Relaxed structures from a DFT study of amorphous ZrB2

They can include metastable forms and reference structures, such as a clean host or a free molecule. Learned potentials proposed many of the starting structures, and made any amorphous part.

A host's cell (80 B and 40 Zr atoms), relaxed in r2SCAN with forces of up to 0.24 eV/Å left:
120
Lattice="11.0533 -0.38 -0.2934 -0.3761 11.1121 -0.1109 -0.2906 -0.1095 11.0162" pbc="T T T"
B 6.157 10.408 -0.151
Zr 6.439 5.189 -0.107
B 1.482 8.864 -0.095
B 10.034 1.327 -0.005
Zr 7.407 8.225 -0.026
B 8.785 6.157 0.134
B 1.765 10.434 0.201
Zr 3.927 9.243 0.313
B 10.276 10.733 0.336
B 0.087 3.046 0.382
B 3.33 0.478 0.491
B 9.659 9.157 0.47
B 1.974 7.386 0.609
B 1.821 3.198 0.79
Zr 0.172 5.351 1.02
B 9.618 7.42 1.046
Zr 8.861 3.314 1.125
B 2.96 1.962 1.193
Zr 5.487 1.172 1.403
Zr 8.425 0.207 1.508
B 6.045 9.797 1.495
B 3.239 7.509 1.982
B 2.082 6.252 2.092
B 6.77 3.792 2.252
Zr 0.956 8.63 2.307
Zr 0.273 1.828 2.384
B 5.47 4.942 2.402
B 3.845 5.942 2.371
Zr 8.021 6.006 2.419
B 10.299 6.679 2.462
B 4.688 10.066 2.607
Zr 5.532 7.706 2.67
B 7.476 2.296 2.837
Zr 2.836 3.785 2.927
B 3.369 8.937 3.012
Zr 9.056 9.098 2.995
Zr 3.041 0.213 3.066
B 10.192 5.068 3.077
B 6.311 10.164 3.226
B 9.142 1.951 3.329
B 0.733 6.332 3.306
B 10.382 3.305 3.37
B 5.419 0.329 3.777
B 9.766 0.341 3.757
B 4.65 5.412 3.8
Zr 5.457 2.981 4.069
B 0.913 3.216 4.112
B 7.531 7.457 4.055
B 0.403 0.285 4.377
B 1.604 1.701 4.357
B 6.818 8.98 4.448
B 2.208 9.234 4.46
Zr 8.363 3.955 4.64
Zr 2.878 6.81 4.561
B 0.537 9.788 4.586
B 3.297 2.015 4.729
Zr 10.356 7.234 4.827
Zr 7.512 0.71 5.039
Zr 4.525 9.564 5.142
B 4.584 0.842 5.222
B 2.091 3.158 5.43
B 4.372 4.917 5.438
B 8.115 6.497 5.387
B 8.165 8.304 5.35
Zr 10.6 1.809 5.489
Zr 0.451 4.997 5.502
Zr 5.906 6.99 5.799
B 5.88 4.379 6.022
Zr 2.325 0.177 6.063
B 7.007 9.349 6.139
B 6.76 2.924 6.188
B 2.787 4.728 6.239
B 9.258 5.577 6.189
B 2.512 8.72 6.213
Zr 9.919 10.076 6.177
B 0.883 9.073 6.351
B 8.424 2.56 6.692
B 9.615 3.907 6.724
B 4.882 0.259 6.859
Zr 4.396 2.658 6.912
B 10.393 6.371 7.117
B 3.716 7.921 7.117
B 8.973 0.907 7.24
B 7.519 10.576 7.171
Zr 8.344 7.862 7.643
B -0.188 8.414 7.625
Zr 1.648 6.681 7.711
Zr 7.484 4.724 7.777
B 1.069 0.853 7.869
B 10.586 0.897 7.862
Zr 1.62 3.432 7.966
B -0.255 5.168 8.029
Zr 4.432 5.529 7.993
Zr 6.743 1.46 8.269
Zr 5.479 9.295 8.348
B 4.286 0.485 8.448
B 2.633 1.144 8.397
B 10.297 9.091 8.55
Zr 1.747 9.667 8.631
B 6.407 6.811 8.897
Zr 9.756 2.818 8.975
B 3.526 7.66 9.024
B 5.829 3.462 9.196
Zr 8.567 10.569 9.338
B 0.611 5.058 9.474
B 7.953 6.306 9.546
Zr 10.464 6.985 9.695
B 7.55 3.323 9.816
B 4.981 7.125 9.816
B 2.026 7.643 9.931
B 5.028 0.091 10.006
Zr 3.806 2.491 10.064
B 8.487 4.743 10.053
Zr 0.938 1.145 10.304
B 8.09 1.634 10.328
B 0.997 3.666 10.317
B 6.692 0.73 10.547
B -0.204 9.859 10.512
B 6.261 2.47 10.591
Zr 2.769 5.497 10.729

A host's cell (80 B and 40 Zr atoms), relaxed in r2SCAN with forces of up to 0.27 eV/Å left:
120
Lattice="11.0106 0.1398 0.0876 0.1397 11.1007 0.1153 0.0872 0.1145 11.0948" pbc="T T T"
B 5.267 2.306 0.226
B 9.845 2.591 0.605
B 1.92 10.732 0.608
Zr 1.243 2.039 0.684
B 3.766 1.87 0.821
B 8.401 3.519 0.783
B 1.327 6.127 0.813
Zr 10.477 9.945 0.891
Zr 3.355 4.33 0.996
B 5.29 9.084 1.123
B 1.32 7.885 1.171
B 2.976 0.478 1.274
B 8.153 6.558 1.369
Zr 8.056 1.191 1.499
Zr 5.368 0.295 1.554
B 10.336 1.161 1.553
B 8.463 4.989 1.617
Zr 7.778 8.828 1.647
B 0.931 4.755 1.876
Zr 6.328 3.756 2.214
Zr 5.402 6.84 2.174
Zr 10.352 6.752 2.232
Zr 3.151 9.408 2.297
B 1.55 3.335 2.722
B 0.757 8.56 2.805
Zr 9.95 3.269 2.905
B 5.537 9.237 2.928
Zr 2.32 6.625 3.069
B 10.044 9.116 3.066
B 6.166 1.725 3.235
B 4.223 4.697 3.321
B 9.061 10.485 3.279
Zr 3.516 1.638 3.447
Zr 0.613 11.021 3.498
B 0.81 4.67 3.63
B 2.641 4.136 3.722
B 6.848 8.395 3.703
B 7.709 2.189 3.831
B 9.007 0.977 3.871
Zr 7.767 6.169 3.932
B 8.575 8.89 3.966
B 4.636 10.336 4.012
B 5.464 5.432 4.201
B 1.936 8.858 4.302
B 8.043 3.761 4.465
Zr 6.924 10.861 4.505
B 3.005 10.395 4.649
B 10.332 1.628 4.677
Zr 10.825 7.86 5.04
Zr 5.785 3.086 5.209
Zr 5.033 8.086 5.16
B 7.545 8.486 5.244
Zr 1.154 2.781 5.357
Zr 10.137 5.112 5.505
B 2.335 7.573 5.463
B 2.529 0.664 5.588
Zr 3.47 5.331 5.657
B 6.146 5.521 5.822
B 10.922 0.703 5.852
B 7.689 4.58 5.947
Zr 9.303 10.097 6.089
Zr 8.664 2.109 6.304
B 1.399 6.724 6.566
B 3.356 1.886 6.739
B 6.965 9.286 6.694
Zr 1.384 9.623 6.676
B 6.414 1.372 6.844
Zr 4.749 10.779 6.766
B 0.908 0.978 7.045
B 4.119 3.504 7.143
B 5.532 6.493 7.074
Zr 8.06 6.865 7.08
B 10.347 3.701 7.277
B 7.387 10.998 7.271
B 5.022 2.071 7.41
B 8.7 4.368 7.407
B 10.821 6.805 7.371
B 10.437 0.34 7.46
B 2.51 0.452 7.508
B 5.868 8.239 7.606
B 10.134 8.379 7.584
B 1.965 2.066 7.849
B 0.338 2.455 7.879
Zr 3.443 7.625 7.851
Zr 1.377 4.774 8.012
Zr 6.361 4.12 8.079
B 10.025 5.367 8.09
B 8.85 0.232 8.208
B 3.898 4.889 8.219
B 3.05 10.066 8.314
B 10.282 9.898 8.353
B 5.229 6.216 8.782
B 8.538 5.209 8.967
Zr 7.951 9.106 9.218
Zr 0.86 0.118 9.327
B 1.235 2.647 9.317
B 5.53 7.846 9.309
Zr 6.651 1.045 9.386
Zr 9.302 2.743 9.371
B 2.335 9.021 9.41
Zr 3.703 2.667 9.459
B 8.928 6.807 9.506
B 3.052 5.024 9.72
Zr 0.335 7.739 9.698
B 4.732 4.968 9.861
B 8.998 0.275 10.022
B 1.747 3.974 10.229
B 1.634 5.703 10.288
Zr 4.129 10.371 10.373
B 5.677 3.834 10.577
Zr 6.974 5.951 10.59
B 7.081 3.031 10.938
Zr 10.344 5.076 10.933
Zr 3.532 7.346 10.908
B 5.886 8.344 10.864
B 10.144 1.183 10.991
B 6.451 10.028 11.011
B 9.143 7.415 11.063
B 1.861 9.278 11.053
B 8.02 10.635 11.1

A host's cell (80 B and 40 Zr atoms), relaxed in r2SCAN with forces of up to 0.26 eV/Å left:
120
Lattice="11.3986 0.0145 -0.1696 0.0147 10.743 -0.0001 -0.1685 -0.0008 11.0646" pbc="T T T"
Zr 11.264 8.07 -0.099
B 4.057 2.208 0.108
B 7.438 8.721 0.228
B 9.209 0.055 0.269
B 2.488 2.933 0.374
B 1.376 10.1 0.4
B 3.923 6.135 0.501
B 8.946 6.137 0.47
B 0.032 3.362 0.637
B 8.703 7.787 0.773
B 6.108 9.554 0.825
B 6.458 0.526 0.926
B 6.72 4.581 0.996
B 10.497 5.779 1.121
B 8.21 1.191 1.171
Zr 1.597 5.235 1.166
Zr 11.035 1.014 1.35
B 5.047 1.491 1.275
Zr 6.131 7.018 1.389
B 1.28 2.855 1.628
Zr 8.929 3.626 1.552
Zr 3.115 8.381 1.57
Zr 4.485 3.903 1.82
B 0.967 9.531 1.941
B 5.115 10.576 1.869
Zr 2.817 0.992 1.979
B 3.948 6.247 2.16
Zr 8.34 9.722 2.24
B 10.971 5.212 2.514
B 6.753 4.944 2.65
B 11.064 9.671 2.836
B 9.29 1.599 2.992
B 2.032 3.607 3.002
Zr 8.94 6.574 3.005
Zr 6.619 1.627 3.147
Zr 0.631 7.348 3.409
B 4.464 7.363 3.387
B 10.343 0.312 3.524
B 0.992 4.913 3.598
B 7.621 4.101 3.805
B 5.823 4.1 3.939
B 8.672 2.837 3.962
B 3.008 2.719 4.061
B 10.823 5.315 4.099
Zr 5.048 9.692 4.073
Zr 0.14 2.695 4.193
B 3.062 7.979 4.207
B 3.502 1.077 4.288
Zr 3.309 5.435 4.285
B 7.743 8.378 4.355
B 7.504 10.062 4.546
B 4.666 3.009 4.602
Zr 1.665 9.95 4.599
Zr 6.415 6.299 4.823
Zr 9.993 9.137 4.925
B 10.405 6.739 5.057
B 5.035 1.269 5.251
B 2.08 1.546 5.389
Zr 9.15 1.113 5.508
B 8.641 7.177 5.457
B 2.126 7.27 5.529
B 6.656 0.419 5.565
B 5.174 4.47 5.585
Zr 9.136 4.632 5.627
B 0.462 7.737 5.832
B 3.464 0.499 5.877
Zr 6.73 2.801 5.922
Zr 0.801 5.159 6.15
Zr 4.199 8.244 6.467
B 1.054 2.429 6.591
B 10.81 3.055 6.597
B 4.741 5.8 6.644
Zr 3.438 3.222 6.764
Zr 7.342 8.989 6.762
B 0.272 9.168 6.816
B 3.035 6.006 6.868
B 7.812 6.449 6.962
B 10.72 10.554 7.093
B 7.479 0.797 7.291
B 11.097 1.521 7.289
B 6.112 6.83 7.264
Zr 10.131 7.192 7.454
Zr 5.072 0.416 7.586
B 10.434 4.616 7.628
B 8.961 10.619 7.736
Zr 1.857 0.252 7.813
B 8.805 5.241 7.916
Zr 1.676 7.642 8.1
Zr 6.469 4.657 8.239
B 2.112 5.187 8.171
B 6.739 2.072 8.286
B 11.266 9.224 8.329
Zr 9 2.646 8.374
B 5.183 2.678 8.408
B 0.402 5.529 8.408
B 3.629 9.144 8.606
B 5.441 9.115 8.751
B 9.22 9.135 8.782
Zr 0.771 3.145 9.023
B 4.008 1.884 9.255
Zr 4.493 7.003 9.309
Zr 7.717 7.266 9.49
Zr 10.57 0.309 9.566
B 1.149 9.556 9.747
Zr 7.362 10.622 9.652
B 1.333 5.685 9.77
Zr 3.601 4.246 9.892
Zr 10.131 5.062 9.966
B 2.575 1.802 10.082
B 2.595 8.521 10.075
B 1.532 0.519 10.305
B 5.901 8.658 10.369
B 10.195 2.7 10.515
Zr 4.11 10.496 10.526
B 5.853 5.186 10.592
B 2.392 6.811 10.597
Zr 6.331 2.6 10.689
B 7.584 4.999 10.745
B 8.939 9.189 10.718
B 8.882 1.639 10.766
